Relaxed crystal structures

Co2IrBi (Pmmn), relaxed in r2SCAN+rVV10:
{"group": "Pmmn", "origin": 2, "cell": {"a": 3.59, "b": 3.711, "c": 10.459}, "sites": [["Co", "2a", 0.25, 0.25, 0.1601], ["Co", "2b", 0.25, 0.75, 0.0022], ["Ir", "2a", 0.25, 0.25, 0.8313], ["Bi", "2b", 0.25, 0.75, 0.637]]}

Co2IrBi (P21/m), relaxed in r2SCAN+rVV10:
{"group": "P2_1/m", "cell": {"a": 4.733, "b": 4.041, "c": 7.371, "beta": 108.43}, "sites": [["Co", "2e", 0.0304, 0.25, 0.368], ["Co", "2e", 0.6685, 0.25, 0.5423], ["Ir", "2e", 0.2898, 0.25, 0.7185], ["Bi", "2e", 0.3164, 0.25, 0.1097]]}

Co2IrBi (P21/m), no spin, relaxed in r2SCAN+rVV10:
{"group": "P2_1/m", "cell": {"a": 4.425, "b": 4.119, "c": 7.42, "beta": 111.34}, "sites": [["Co", "2e", 0.0481, 0.25, 0.3487], ["Co", "2e", 0.6538, 0.25, 0.5126], ["Ir", "2e", 0.273, 0.25, 0.6962], ["Bi", "2e", 0.3253, 0.25, 0.1061]]}

Co2IrBi (P-3), relaxed in r2SCAN+rVV10:
{"group": "P-3", "cell": {"a": 4.248, "c": 66.518}, "sites": [["Ir", "1a", 0, 0, 0], ["Co", "2d", "1/3", "2/3", 0], ["Co", "6g", 0.3362, 0, 0.0317], ["Co", "6g", 0.667, 0, 0.0621], ["Co", "2c", 0, 0, 0.0926], ["Co", "2d", "1/3", "2/3", 0.0926], ["Co", "2d", "2/3", "1/3", 0.0925], ["Co", "6g", 0.3343, 0.0007, 0.1233], ["Co", "6g", 0.6678, -0.0001, 0.153], ["Bi", "2d", "1/3", "2/3", 0.1888], ["Bi", "2d", "2/3", "1/3", 0.2292], ["Bi", "2d", "1/3", "2/3", 0.2705], ["Bi", "2d", "2/3", "1/3", 0.3122], ["Bi", "2d", "1/3", "2/3", 0.3539], ["Bi", "2d", "2/3", "1/3", 0.3956], ["Bi", "2d", "1/3", "2/3", 0.4374], ["Bi", "2d", "2/3", "1/3", 0.4791], ["Ir", "2c", 0, 0, 0.2081], ["Ir", "2c", 0, 0, 0.2496], ["Ir", "2c", 0, 0, 0.2911], ["Ir", "2c", 0, 0, 0.3331], ["Ir", "2c", 0, 0, 0.3748], ["Ir", "2c", 0, 0, 0.4165], ["Ir", "2c", 0, 0, 0.4583], ["Ir", "1b", 0, 0, 0.5]]}

Co2IrBi (C2/m), relaxed in r2SCAN+rVV10:
{"group": "C2/m", "cell": {"a": 77.253, "b": 4.125, "c": 5.256, "beta": 90.79}, "sites": [["Co", "4i", 0.1408, 0, 0.0923], ["Co", "4i", 0.1439, 0, 0.5984], ["Co", "4i", 0.1696, 0, 0.3499], ["Co", "4i", 0.1704, 0, 0.8476], ["Co", "4i", 0.198, 0, 0.1036], ["Co", "4i", 0.198, 0, 0.6174], ["Co", "4i", 0.2265, 0, 0.3692], ["Co", "4i", 0.2266, 0, 0.8687], ["Co", "4i", 0.2528, 0, 0.1252], ["Co", "4i", 0.253, 0, 0.6259], ["Co", "4i", 0.3111, 0, 0.1426], ["Co", "4i", 0.3399, 0, 0.3978], ["Ir", "4i", 0.2816, 0, 0.3798], ["Ir", "4i", 0.2818, 0, 0.8854], ["Ir", "4i", 0.3112, 0, 0.6389], ["Ir", "4i", 0.3401, 0, 0.9075], ["Ir", "4i", 0.3701, 0, 0.1631], ["Ir", "4i", 0.3693, 0, 0.6551], ["Bi", "4i", 0.0214, 0, 0.0493], ["Bi", "4i", 0.0615, 0, 0.9752], ["Bi", "4i", 0.1082, 0, 0.5828], ["Bi", "4i", 0.4009, 0, 0.9099], ["Bi", "4i", 0.438, 0, 0.4413], ["Bi", "4i", 0.4779, 0, 0.5361]]}
